Relaxed point defects in Hf3O3N2 (Cmcm)

Each is one defect in a periodic cell, named by the atoms that it adds and removes. Nearby atoms may have rearranged, and its site needn't be the most stable one. Unless it was free, the lattice is the bulk crystal's, which may come from another functional.

Hf in place of one O atom (Hf31N20O29, charge -4), loosely relaxed in r2SCAN:
80
Lattice="0 -10.5088 0 0 0 10.536 -10.0793 -5.2544 0" pbc="T T T"
Hf -1.992 -6.682 0.521
Hf -8.072 -12.108 0.6
Hf -4.055 -12.137 0.643
Hf -6.013 -6.897 0.693
Hf -9.973 -6.834 0.653
N -6.094 -12.705 0.798
N -3.937 -7.407 0.756
N -0.027 -7.381 0.77
N -8.004 -7.464 0.868
N -1.999 -1.934 1.006
O -8.01 -10.176 1.176
O -6.037 -4.884 1.215
O -2.038 -4.764 1.179
O -3.762 -10.123 1.282
O -0.24 -10.068 1.25
O -8.112 -13.191 2.63
Hf -1.943 -10.842 2.637
Hf -8.457 -8.665 2.631
Hf -3.737 -8.38 2.633
Hf -0.258 -8.376 2.631
O -5.804 -7.786 2.632
O -1.996 -7.195 2.632
Hf -1.396 -3.372 2.632
Hf -6.088 -3.31 2.632
O -4.213 -2.547 2.629
O -3.762 -10.121 3.982
O -0.238 -10.068 4.011
O -6.039 -4.883 4.049
O -8.008 -10.179 4.085
O -2.045 -4.762 4.084
N -2 -1.931 4.256
N -8.002 -7.465 4.391
N -6.094 -12.704 4.461
N -3.935 -7.405 4.509
N -0.026 -7.38 4.492
Hf -4.055 -12.138 4.621
Hf -6.013 -6.897 4.571
Hf -9.976 -6.837 4.61
Hf -8.07 -12.109 4.663
Hf -1.99 -6.677 4.742
Hf -8.042 -9.059 5.833
Hf -1.938 -3.649 5.751
Hf -3.972 -9.048 5.869
Hf -0.023 -9.045 5.87
Hf -6.034 -3.828 5.873
N -8.069 -13.773 6.115
N -5.996 -8.5 6.079
N -4.015 -3.213 6.105
N -10.022 -8.464 6.191
N -1.993 -8.426 6.164
O -8.03 -11.051 6.5
O -4.064 -11.019 6.461
O -6.007 -5.798 6.476
O -10 -5.717 6.484
O -1.987 -5.644 6.526
O -6.042 -13.227 7.905
O -10.067 -13.145 7.902
Hf -8.042 -12.598 7.899
Hf -3.997 -12.572 7.9
O -7.984 -7.906 7.901
O -4.004 -7.945 7.898
Hf -10.026 -7.28 7.897
Hf -6.019 -7.326 7.899
Hf -1.992 -7.237 7.898
O -1.993 -2.479 7.897
O -8.033 -11.05 9.298
O -4.062 -11.019 9.34
O -6.007 -5.799 9.326
O -9.996 -5.716 9.314
O -1.991 -5.644 9.274
N -10.024 -8.458 9.611
N -1.995 -8.421 9.636
N -8.069 -13.774 9.686
N -5.995 -8.502 9.72
N -4.011 -3.21 9.699
Hf -3.973 -9.049 9.931
Hf -0.023 -9.045 9.925
Hf -6.035 -3.828 9.926
Hf -8.041 -9.058 9.962
Hf -1.934 -3.655 10.047

Hf in place of one O atom (Hf31N20O29, charge +3, atomic moments summing to 0.7 μB), loosely relaxed in r2SCAN:
80
Lattice="0 -10.5088 0 0 0 10.536 -10.0793 -5.2544 0" pbc="T T T"
Hf -2.007 -6.781 0.544
Hf -8.05 -12.023 0.573
Hf -4.077 -12.045 0.575
Hf -10.013 -6.817 0.586
Hf -6.057 -6.749 0.573
N -6.056 -12.601 0.807
N -8.04 -7.353 0.818
N -0.007 -7.408 0.814
N -4.015 -7.337 0.819
O -1.996 -4.772 1.138
N -2.006 -1.805 1.085
O -8.019 -10.061 1.185
O -6.058 -4.792 1.179
O -3.734 -10.065 1.299
Hf -10.013 -13.689 2.619
O -8.04 -13.092 2.618
Hf -2.009 -10.604 2.61
Hf -8.06 -8.535 2.619
Hf -4.103 -8.376 2.625
O -2.019 -8.128 2.622
O -10.047 -8.039 2.608
O -6.068 -7.82 2.619
Hf -6.043 -3.274 2.613
Hf -2.01 -3.323 2.61
O -4.055 -2.745 2.608
O -0.334 -10.063 3.971
O -8.013 -10.049 4.049
O -3.737 -10.05 3.959
O -6.082 -4.791 4.047
O -2.009 -4.769 4.076
N -2.006 -1.887 4.204
N -6.048 -12.6 4.416
N -8.055 -7.35 4.418
N -4.024 -7.324 4.417
N -0.006 -7.343 4.405
Hf -8.043 -12.009 4.648
Hf -4.073 -12.043 4.654
Hf -10.027 -6.79 4.657
Hf -2.011 -6.757 4.682
Hf -6.065 -6.746 4.661
Hf -8.049 -8.999 5.864
Hf -4.021 -8.976 5.878
Hf -0.012 -8.969 5.879
Hf -6.051 -3.742 5.86
Hf -2.009 -3.747 5.874
N -8.066 -13.668 6.071
N -6.039 -8.413 6.078
N -2.017 -8.374 6.09
N -3.996 -3.12 6.063
N -0.02 -3.116 6.076
O -4.074 -10.942 6.442
O -8.072 -10.963 6.472
O -10.026 -5.685 6.456
O -6.035 -5.707 6.482
O -2.019 -5.675 6.483
O -6.023 -13.153 7.879
Hf -8.034 -12.509 7.872
Hf -4.025 -12.482 7.881
O -8.075 -7.907 7.897
O -4.03 -7.929 7.883
O 0 -7.917 7.869
Hf -6.056 -7.262 7.885
Hf -2.022 -7.251 7.872
Hf -10.067 -7.228 7.892
O -2.008 -2.613 7.885
O -8.095 -10.965 9.291
O -4.071 -10.943 9.33
O -6.029 -5.711 9.288
O -2.007 -5.69 9.274
O -10.034 -5.681 9.38
N -8.058 -13.666 9.67
N -6.034 -8.421 9.695
N -2.016 -8.372 9.658
N -3.991 -3.122 9.706
N -0.033 -3.118 9.722
Hf -10.075 -14.217 9.832
Hf -8.042 -9.006 9.913
Hf -4.015 -8.978 9.889
Hf -2.013 -3.778 9.86
Hf -6.049 -3.745 9.901

Hf in place of one O atom (Hf31N20O29, charge +1, atomic moments summing to 0.7 μB), loosely relaxed in r2SCAN:
80
Lattice="0 -10.5088 0 0 0 10.536 -10.0793 -5.2544 0" pbc="T T T"
Hf -2.01 -6.762 0.541
Hf -8.052 -12.036 0.575
Hf -4.057 -12.044 0.589
Hf -10.046 -6.782 0.632
Hf -6.061 -6.758 0.578
N -6.052 -12.614 0.808
N -8.042 -7.368 0.822
N -0.007 -7.412 0.814
N -4.014 -7.333 0.814
N -2.01 -1.974 0.922
O -7.998 -10.077 1.182
O -6.067 -4.8 1.18
O -2.007 -4.799 1.17
O -3.819 -10.052 1.251
Hf -1.921 -10.539 2.517
O -8.036 -13.077 2.628
Hf -8.06 -8.554 2.612
Hf -4.08 -8.392 2.625
O -10.041 -8.223 2.613
O -2.017 -8.107 2.618
O -6.055 -7.821 2.618
Hf -6.04 -3.28 2.615
Hf -2.001 -3.295 2.61
O -4.063 -2.8 2.609
Hf -10.025 -13.665 2.652
O -3.803 -10.036 3.974
O -6.094 -4.793 4.048
O -7.972 -10.055 4.056
O -0.338 -9.987 4.079
O -2.03 -4.769 4.07
N -2 -1.936 4.261
N -6.039 -12.601 4.414
N -8.056 -7.349 4.401
N -4.023 -7.316 4.416
N -0.009 -7.297 4.44
Hf -4.049 -12.02 4.622
Hf -10.04 -6.747 4.592
Hf -8.042 -12.007 4.657
Hf -6.065 -6.749 4.653
Hf -2.011 -6.732 4.701
Hf -2 -3.703 5.834
Hf -8.059 -8.989 5.856
Hf -4.018 -8.978 5.867
Hf -0.017 -8.97 5.888
Hf -6.041 -3.734 5.861
N -8.063 -13.663 6.074
N -6.036 -8.406 6.071
N -2.024 -8.361 6.105
N -4.004 -3.123 6.066
N -0.005 -3.112 6.068
O -4.062 -10.942 6.439
O -8.071 -10.957 6.483
O -10.018 -5.688 6.463
O -6.033 -5.705 6.478
O -2.02 -5.653 6.484
O -6.038 -13.154 7.875
Hf -8.046 -12.515 7.881
Hf -4.016 -12.494 7.878
O -8.058 -7.911 7.885
O -4.032 -7.903 7.881
O -0.007 -7.891 7.881
Hf -6.05 -7.265 7.884
Hf -10.064 -7.239 7.886
Hf -2.022 -7.223 7.884
O -2.005 -2.569 7.881
O -8.081 -10.976 9.296
O -4.071 -10.952 9.318
O -6.044 -5.716 9.287
O -2.014 -5.676 9.297
O -10.001 -5.697 9.38
N -8.067 -13.676 9.677
N -6.033 -8.417 9.692
N -2.025 -8.369 9.653
N -4.014 -3.141 9.678
N -0.006 -3.146 9.694
Hf -8.061 -9.003 9.917
Hf -4.019 -8.991 9.897
Hf -0.024 -8.985 9.863
Hf -6.045 -3.748 9.899
Hf -2 -3.713 9.942

Hf in place of one O atom (Hf31N20O29, charge +5, atomic moments summing to 0.5 μB), relaxed in r2SCAN:
80
Lattice="0 -10.5088 0 0 0 10.536 -10.0793 -5.2544 0" pbc="T T T"
Hf 0 -1.418 0.504
Hf -7.983 -12.03 0.559
Hf -4.03 -11.977 0.589
Hf -2.095 -6.775 0.559
Hf -6.049 -6.722 0.589
N -6.018 -12.567 0.822
N -4.06 -7.312 0.823
N -8.131 -7.34 0.902
N -1.947 -2.085 0.902
O -10.073 -15.215 1.138
N 0.001 -7.074 1.085
O -4.044 -10.016 1.198
O -6.028 -4.762 1.199
O -8.443 -10.068 1.336
O -1.632 -4.814 1.337
O -8.043 -13.148 2.632
Hf -0.002 -8.573 2.632
Hf -4.003 -8.505 2.632
Hf -7.9 -8.436 2.632
O -6.009 -7.856 2.632
O -2.033 -7.9 2.632
Hf 0 -5.482 2.634
Hf -6.076 -3.25 2.632
Hf -2.179 -3.179 2.631
O -4.07 -2.596 2.632
O -8.444 -10.072 3.92
O -1.632 -4.817 3.921
O -10.072 -15.216 4.125
O -4.043 -10.017 4.065
O -6.029 -4.763 4.064
N 0.001 -7.074 4.18
N -6.017 -12.567 4.44
N -8.131 -7.342 4.363
N -4.06 -7.312 4.441
N -1.947 -2.087 4.362
Hf -7.983 -12.03 4.704
Hf -4.03 -11.977 4.674
Hf -2.095 -6.776 4.704
Hf -6.048 -6.723 4.674
Hf 0 -1.419 4.759
Hf -10.077 -14.212 5.933
Hf -8.098 -8.955 5.905
Hf -4.067 -8.984 5.885
Hf -6.008 -3.73 5.884
Hf -1.978 -3.701 5.905
N -8.08 -13.594 6.078
N -6.084 -8.384 6.071
N -10.078 -8.32 6.121
N -1.995 -8.34 6.077
N -3.991 -3.13 6.07
O -7.999 -10.91 6.45
O -4.002 -10.947 6.491
O -6.079 -5.692 6.49
O -2.081 -5.656 6.45
O -0.001 -0.367 6.534
O -10.078 -13.078 7.899
O -6.039 -13.15 7.9
Hf -8.031 -12.45 7.899
Hf -4.022 -12.492 7.9
O -8.073 -7.924 7.898
O -4.035 -7.896 7.9
Hf -10.075 -7.219 7.899
Hf -6.05 -7.237 7.9
Hf -2.039 -7.197 7.9
O -2.003 -2.672 7.898
O -7.999 -10.91 9.347
O -4.002 -10.947 9.308
O -6.079 -5.692 9.309
O -2.08 -5.656 9.347
O -0.002 -0.366 9.266
N -8.08 -13.594 9.721
N -6.085 -8.384 9.729
N -10.077 -8.319 9.679
N -1.995 -8.339 9.722
N -3.991 -3.13 9.73
Hf -10.077 -14.212 9.865
Hf -8.099 -8.956 9.899
Hf -4.068 -8.983 9.915
Hf -6.008 -3.729 9.915
Hf -1.977 -3.702 9.898

Hf in place of one O atom (Hf31N20O29, charge -1, atomic moments summing to 0.6 μB), loosely relaxed in r2SCAN:
80
Lattice="0 -10.5088 0 0 0 10.536 -10.0793 -5.2544 0" pbc="T T T"
Hf -8.08 -11.939 0.533
Hf -4.074 -12.12 0.628
Hf -2.014 -6.855 0.616
Hf -6.016 -6.845 0.62
Hf -0.092 -1.593 0.67
N -6.111 -12.653 0.785
N -10.056 -12.624 0.78
N -4.021 -7.434 0.843
N -8.083 -7.221 0.878
N -2.071 -2.184 0.855
O -9.806 -15.333 1.249
O -3.991 -10.144 1.2
O -8.031 -9.998 1.164
O -2.108 -4.891 1.199
O -6.354 -4.863 1.274
Hf -6.335 -13.652 2.631
Hf -9.852 -13.628 2.632
O -8.082 -12.484 2.632
Hf -4.01 -8.611 2.628
Hf -8.147 -8.491 2.628
O -6.016 -8.181 2.623
O -1.966 -7.921 2.629
Hf -8.136 -5.527 2.638
Hf -2.068 -3.356 2.63
O -4.11 -2.656 2.629
O -9.826 -15.326 4.012
O -6.367 -4.852 4
O -3.993 -10.142 4.061
O -8.123 -9.986 4.094
O -2.06 -4.881 4.059
N -4.025 -7.427 4.411
N -8.105 -7.229 4.386
N -2.063 -2.191 4.411
N -10.058 -12.619 4.482
N -6.107 -12.641 4.474
Hf -4.069 -12.117 4.637
Hf -6.022 -6.846 4.632
Hf -2.016 -6.85 4.643
Hf -0.091 -1.558 4.636
Hf -8.084 -11.932 4.729
Hf -8.107 -8.932 5.841
Hf -10.061 -14.278 5.878
Hf -4.037 -9.073 5.868
Hf -6.108 -3.784 5.872
Hf -2.041 -3.812 5.873
N -8.081 -13.657 6.138
N -6.057 -8.452 6.099
N -2.021 -8.485 6.088
N -4.075 -3.239 6.09
N -0.047 -3.184 6.127
O -4.069 -11.041 6.484
O -8.081 -10.904 6.528
O -6.003 -5.758 6.455
O -2.039 -5.786 6.485
O -0.099 -0.471 6.473
O -6.077 -13.204 7.902
Hf -4.062 -12.586 7.9
Hf -8.084 -12.501 7.899
O -4.033 -7.981 7.898
O -0.016 -7.927 7.893
O -8.086 -7.802 7.898
Hf -6.05 -7.304 7.896
Hf -2.029 -7.331 7.9
O -2.07 -2.701 7.902
Hf -0.051 -2.028 7.913
O -4.081 -11.043 9.314
O -8.09 -10.908 9.268
O -5.998 -5.757 9.344
O -2.03 -5.787 9.309
O -0.102 -0.49 9.339
N -8.085 -13.663 9.655
N -2.017 -8.492 9.706
N -6.056 -8.448 9.695
N -4.074 -3.239 9.709
N -0.044 -3.201 9.673
Hf -10.059 -14.297 9.927
Hf -4.037 -9.075 9.926
Hf -6.108 -3.784 9.923
Hf -2.046 -3.816 9.934
Hf -8.104 -8.939 9.964

Hf in place of one O atom (Hf31N20O29, charge -3, atomic moments summing to 0.6 μB), loosely relaxed in r2SCAN:
80
Lattice="0 -10.5088 0 0 0 10.536 -10.0793 -5.2544 0" pbc="T T T"
Hf -8.08 -11.942 0.526
Hf -6.016 -6.879 0.628
Hf -2.004 -6.853 0.606
Hf -0.112 -1.575 0.638
Hf -4.063 -12.14 0.689
N -6.128 -12.667 0.766
N -10.046 -12.639 0.774
N -3.989 -7.447 0.79
N -2.066 -2.189 0.856
N -8.074 -7.216 0.99
O -4.042 -10.13 1.217
O -8.1 -10.024 1.181
O -2.064 -4.912 1.176
O -9.823 -15.334 1.255
O -6.338 -4.88 1.283
Hf -9.809 -13.63 2.632
Hf -6.329 -13.642 2.631
O -8.071 -12.456 2.634
Hf -8.703 -8.595 2.631
Hf -4.001 -8.552 2.632
O -1.982 -7.902 2.631
O -5.873 -7.756 2.632
Hf -8.134 -5.579 2.632
Hf -1.684 -3.394 2.632
O -4.216 -2.557 2.632
O -9.82 -15.331 4.008
O -4.04 -10.13 4.045
O -6.336 -4.878 3.98
O -8.096 -10.022 4.081
O -2.062 -4.912 4.087
N -8.074 -7.214 4.272
N -2.065 -2.189 4.409
N -6.127 -12.665 4.497
N -10.046 -12.638 4.49
N -3.989 -7.447 4.474
Hf -4.063 -12.14 4.574
Hf -6.017 -6.879 4.635
Hf -0.112 -1.573 4.625
Hf -8.08 -11.939 4.736
Hf -2.004 -6.853 4.659
Hf -8.146 -8.929 5.764
Hf -2.043 -3.811 5.85
Hf -10.049 -14.295 5.877
Hf -4.036 -9.085 5.875
Hf -6.102 -3.795 5.871
N -6.07 -8.462 6.092
N -2.005 -8.514 6.109
N -4.076 -3.246 6.077
N -8.075 -13.676 6.161
N -0.051 -3.197 6.178
O -4.071 -11.054 6.475
O -8.07 -10.901 6.525
O -6.013 -5.765 6.465
O -2.034 -5.794 6.502
O -0.077 -0.458 6.492
O -6.066 -13.209 7.901
Hf -4.05 -12.581 7.899
Hf -8.074 -12.496 7.899
O -4.041 -7.99 7.899
O -0.007 -7.896 7.898
O -8.083 -7.76 7.9
Hf -6.076 -7.318 7.899
Hf -2.029 -7.345 7.9
O -2.084 -2.677 7.899
Hf -0.038 -2.017 7.898
O -4.069 -11.054 9.325
O -8.068 -10.903 9.274
O -6.008 -5.765 9.335
O -2.033 -5.793 9.297
O -0.075 -0.458 9.307
N -8.076 -13.676 9.637
N -0.051 -3.195 9.622
N -6.07 -8.462 9.708
N -2.005 -8.513 9.69
N -4.076 -3.245 9.723
Hf -10.05 -14.296 9.923
Hf -4.037 -9.085 9.924
Hf -6.102 -3.796 9.927
Hf -8.147 -8.93 10.034
Hf -2.043 -3.811 9.95

Hf in place of one N atom (Hf31N19O30, charge +1), relaxed in r2SCAN:
80
Lattice="0 -10.5088 0 0 0 10.536 -10.0793 -5.2544 0" pbc="T T T"
Hf -4.065 -12.027 0.576
Hf -6.019 -6.772 0.575
Hf -0.002 -1.508 0.552
Hf -8.106 -12.091 0.671
Hf -1.975 -6.832 0.663
N -6.081 -12.592 0.817
N -8.066 -7.349 0.816
N -4.001 -7.34 0.816
N -2.015 -2.096 0.815
O -4.09 -10.067 1.182
O 0.001 -10.087 1.154
O -5.968 -4.812 1.182
O -8.389 -10.069 1.297
O -1.676 -4.816 1.298
O -8.037 -13.412 2.511
Hf 0 -8.475 2.502
O -2.047 -8.123 2.539
Hf -4.024 -8.551 2.61
Hf -8.01 -8.39 2.62
O -6.025 -7.841 2.607
Hf -6.057 -3.301 2.609
Hf -2.071 -3.132 2.616
O -0.001 -2.826 2.644
O -4.057 -2.593 2.609
Hf -10.073 -10.565 2.842
O -8.263 -10.042 4.015
O 0 -10.016 4.013
O -1.806 -4.79 4.01
O -4.083 -10.069 4.053
O -5.994 -4.815 4.055
N -10.073 -12.412 4.301
N -6.056 -12.632 4.402
N -4.028 -7.376 4.405
N -8.061 -7.323 4.422
N -2.022 -2.069 4.42
Hf -8.032 -12.042 4.681
Hf -4.062 -12.024 4.663
Hf -6.02 -6.769 4.666
Hf -2.045 -6.794 4.661
Hf -0.001 -1.473 4.68
Hf -10.077 -14.211 5.748
Hf -8.062 -8.987 5.887
Hf -4.023 -9.014 5.869
Hf -6.054 -3.762 5.869
Hf -2.016 -3.737 5.885
N -8.067 -13.669 6.109
N -6.047 -8.424 6.085
N -2.007 -8.414 6.101
N -4.032 -3.168 6.085
N -0.001 -3.151 6.07
O -8.035 -10.958 6.478
O -4.037 -10.983 6.485
O -6.045 -5.729 6.487
O -2.049 -5.706 6.469
O 0 -0.433 6.463
O -6.05 -13.161 7.912
Hf -8.075 -12.52 7.918
Hf -4.039 -12.538 7.9
O -8.065 -7.947 7.886
O -4.027 -7.909 7.906
O 0 -7.865 7.901
Hf -10.077 -7.289 7.867
Hf -6.036 -7.285 7.901
Hf -2 -7.263 7.908
O -2.014 -2.698 7.89
O -4.016 -10.979 9.293
O -6.073 -5.724 9.293
O -0.015 -0.525 9.273
O -8.089 -10.991 9.379
O -1.997 -5.735 9.375
N -8.102 -13.678 9.715
N -10.077 -8.435 9.664
N -6.054 -8.435 9.707
N -1.979 -8.418 9.711
N -4.024 -3.18 9.708
Hf -0.002 -9.078 9.823
Hf -8.09 -9.027 9.924
Hf -4.016 -9.001 9.913
Hf -1.988 -3.772 9.92
Hf -6.061 -3.747 9.914

Hf in place of one N atom (Hf31N19O30, charge +3), loosely relaxed in r2SCAN:
80
Lattice="0 -10.5088 0 0 0 10.536 -10.0793 -5.2544 0" pbc="T T T"
Hf -8.026 -12.117 0.572
Hf -4.042 -12.041 0.566
Hf -2.034 -6.86 0.599
Hf -6.039 -6.79 0.576
Hf 0.001 -1.511 0.59
N -6.055 -12.616 0.799
N -8.063 -7.415 0.8
N -4.021 -7.358 0.809
N -2.019 -2.151 0.798
O -10.073 -15.322 1.152
O -4.051 -10.075 1.191
O -6.036 -4.817 1.196
O -8.566 -10.149 1.36
O -1.518 -4.87 1.364
Hf -0.017 -8.484 2.523
O -8.073 -13.122 2.558
Hf -4.029 -8.54 2.615
Hf -8.047 -8.387 2.643
O -2.03 -7.954 2.566
O -6.046 -7.884 2.616
Hf -6.067 -3.273 2.615
Hf -2.049 -3.124 2.631
O -4.047 -2.627 2.613
O -0.006 -2.449 2.623
Hf -10.074 -10.712 2.73
O -10.066 -15.24 4.043
O -8.325 -10.081 3.978
O -4.058 -10.066 4.05
O -6.033 -4.808 4.042
O -1.695 -4.822 3.96
N -10.076 -12.391 4.298
N -6.047 -12.631 4.419
N -4.037 -7.37 4.418
N -8.064 -7.35 4.434
N -2.024 -2.098 4.432
Hf -0.002 -1.46 4.642
Hf -8.001 -12.053 4.743
Hf -4.055 -12.029 4.668
Hf -6.032 -6.771 4.664
Hf -2.084 -6.807 4.744
Hf -10.076 -14.254 5.834
Hf -8.082 -8.98 5.89
Hf -4.052 -9.036 5.871
Hf -6.029 -3.782 5.87
Hf -1.991 -3.723 5.89
N -8.075 -13.656 6.088
N -10.078 -8.376 6.074
N -6.052 -8.435 6.08
N -2.001 -8.396 6.081
N -4.025 -3.183 6.08
O -8.001 -10.952 6.487
O -4.036 -10.994 6.485
O -6.047 -5.74 6.482
O -2.095 -5.697 6.474
O -0.005 -0.417 6.479
O -6.058 -13.187 7.896
Hf -4.045 -12.554 7.893
Hf -8.057 -12.518 7.911
O -8.064 -7.962 7.895
O -4.016 -7.934 7.896
O 0 -7.883 7.895
Hf -10.076 -7.272 7.874
Hf -6.027 -7.298 7.895
Hf -2.013 -7.26 7.92
O -2.012 -2.712 7.892
O -4.012 -10.999 9.293
O -6.067 -5.748 9.297
O -0.009 -0.509 9.278
O -8.024 -10.983 9.373
O -2.037 -5.733 9.38
N -8.09 -13.677 9.71
N -6.051 -8.452 9.697
N -10.078 -8.419 9.656
N -1.983 -8.417 9.715
N -4.023 -3.201 9.695
Hf 0.001 -9.084 9.826
Hf -8.1 -9.003 9.876
Hf -4.04 -9.035 9.908
Hf -6.031 -3.789 9.905
Hf -1.975 -3.752 9.879

Hf in place of one N atom (Hf31N19O30, charge +5), loosely relaxed in r2SCAN:
80
Lattice="0 -10.5088 0 0 0 10.536 -10.0793 -5.2544 0" pbc="T T T"
Hf -7.972 -12.079 0.586
Hf -4.039 -12.014 0.572
Hf -6.041 -6.76 0.571
Hf -2.108 -6.821 0.586
Hf 0 -1.547 0.574
N -6.046 -12.59 0.805
N -8.068 -7.381 0.827
N -4.034 -7.336 0.805
N -2.011 -2.127 0.828
O -10.078 -15.26 1.12
O -4.053 -10.052 1.184
O -6.021 -4.797 1.186
O -8.477 -10.139 1.365
O -1.602 -4.885 1.363
O -8.086 -13.213 2.53
O -1.992 -7.958 2.534
Hf -0.002 -8.637 2.62
Hf -4.01 -8.538 2.616
Hf -7.96 -8.398 2.626
O -6.001 -7.857 2.614
Hf -6.068 -3.283 2.617
Hf -2.117 -3.145 2.625
O -4.076 -2.597 2.613
O 0.001 -2.811 2.657
Hf -10.078 -10.622 2.775
O -8.398 -10.069 3.961
O -4.051 -10.054 4.049
O -6.018 -4.799 4.049
O -1.678 -4.814 3.961
O -10.074 -15.264 4.094
N -10.078 -12.291 4.09
N -6.064 -12.611 4.414
N -8.052 -7.356 4.417
N -4.015 -7.356 4.414
N -2.027 -2.102 4.417
Hf -7.999 -12.062 4.73
Hf -4.062 -12.015 4.664
Hf -6.017 -6.76 4.666
Hf -2.079 -6.807 4.727
Hf -0.001 -1.548 4.661
Hf -8.06 -8.973 5.902
Hf -4.041 -9.028 5.87
Hf -6.038 -3.774 5.869
Hf -2.019 -3.721 5.9
Hf 0 -9.085 5.953
N -8.114 -13.641 6.07
N -6.038 -8.427 6.08
N -1.965 -8.387 6.067
N -4.041 -3.173 6.079
N 0 -3.14 6.073
O -8 -10.951 6.462
O -4.024 -10.983 6.483
O -6.061 -5.728 6.484
O -2.08 -5.698 6.461
O -0.004 -0.472 6.505
O -6.082 -13.181 7.902
Hf -8.054 -12.491 7.912
Hf -4.055 -12.537 7.891
O -8.064 -7.981 7.894
O -3.997 -7.927 7.903
O 0 -7.93 7.891
Hf -6.022 -7.282 7.891
Hf -2.021 -7.237 7.911
O -2.018 -2.728 7.895
Hf 0 -2.06 7.883
O -3.999 -10.981 9.29
O -6.083 -5.727 9.291
O -0.004 -0.51 9.271
O -8.009 -10.963 9.363
O -2.073 -5.708 9.361
N -8.127 -13.637 9.748
N -6.049 -8.433 9.704
N -1.952 -8.381 9.75
N -4.031 -3.179 9.705
N 0 -3.149 9.693
Hf 0 -9.115 9.775
Hf -8.079 -8.992 9.883
Hf -4.046 -9.026 9.901
Hf -6.034 -3.772 9.903
Hf -2.001 -3.738 9.882

Hf in place of one N atom (Hf31N19O30, charge +7), loosely relaxed in r2SCAN:
80
Lattice="0 -10.5088 0 0 0 10.536 -10.0793 -5.2544 0" pbc="T T T"
Hf -0.001 -1.556 0.543
Hf -7.836 -12.046 0.584
Hf -3.992 -11.996 0.559
Hf -2.244 -6.789 0.585
Hf -6.087 -6.741 0.559
N -5.99 -12.56 0.79
N -4.089 -7.306 0.792
N -8.093 -7.402 0.855
N -1.987 -2.148 0.857
O -10.078 -15.22 1.085
O -4.053 -10.034 1.165
O -6.022 -4.78 1.166
O -8.55 -10.204 1.407
O -1.528 -4.947 1.406
O -8.175 -13.214 2.365
O -1.906 -7.958 2.375
Hf -3.993 -8.55 2.613
O -5.967 -7.878 2.61
Hf -6.085 -3.294 2.613
O -4.112 -2.619 2.609
Hf -0.001 -8.751 2.702
Hf -7.907 -8.408 2.65
Hf -2.173 -3.155 2.65
O 0 -2.954 2.773
Hf -10.076 -10.435 2.903
N -10.077 -12.238 3.981
O -8.338 -10.039 4.014
O -4.03 -10.044 4.036
O -6.042 -4.79 4.035
O -1.74 -4.787 4.011
O 0 -10.042 4.132
N -6.113 -12.606 4.383
N -3.967 -7.352 4.384
N -8.028 -7.341 4.409
N -2.051 -2.086 4.408
Hf -4.093 -12.007 4.657
Hf -5.984 -6.752 4.657
Hf -0.001 -1.606 4.675
Hf -8.021 -12.039 4.757
Hf -2.057 -6.786 4.752
Hf -8.024 -8.965 5.916
Hf -4.016 -9.03 5.866
Hf -6.063 -3.775 5.864
Hf -2.055 -3.713 5.914
Hf 0 -9.13 6.027
N -8.138 -13.634 6.074
N -6.008 -8.411 6.071
N -1.942 -8.379 6.072
N -4.072 -3.157 6.069
N 0 -3.176 6.06
O -4.048 -10.978 6.473
O -8.002 -10.945 6.481
O -6.036 -5.723 6.473
O -2.075 -5.693 6.481
O -0.003 -0.516 6.519
O -6.102 -13.188 7.914
Hf -8.057 -12.475 7.921
Hf -4.068 -12.526 7.881
O -8.051 -7.99 7.896
O 0 -7.96 7.898
O -3.975 -7.934 7.916
Hf -6.009 -7.272 7.881
Hf -2.017 -7.22 7.92
O -2.03 -2.738 7.895
Hf 0 -2.104 7.866
O -0.003 -0.548 9.248
O -3.955 -10.971 9.279
O -6.128 -5.717 9.279
O -7.963 -10.941 9.355
O -2.122 -5.688 9.354
Hf -10.078 -14.428 9.714
N -6.05 -8.422 9.703
N -4.029 -3.167 9.703
N -0.001 -3.157 9.692
N -8.165 -13.598 9.797
N -1.91 -8.343 9.803
Hf -8.076 -8.988 9.86
Hf -4.06 -9.029 9.877
Hf -6.017 -3.775 9.879
Hf -2.004 -3.736 9.863
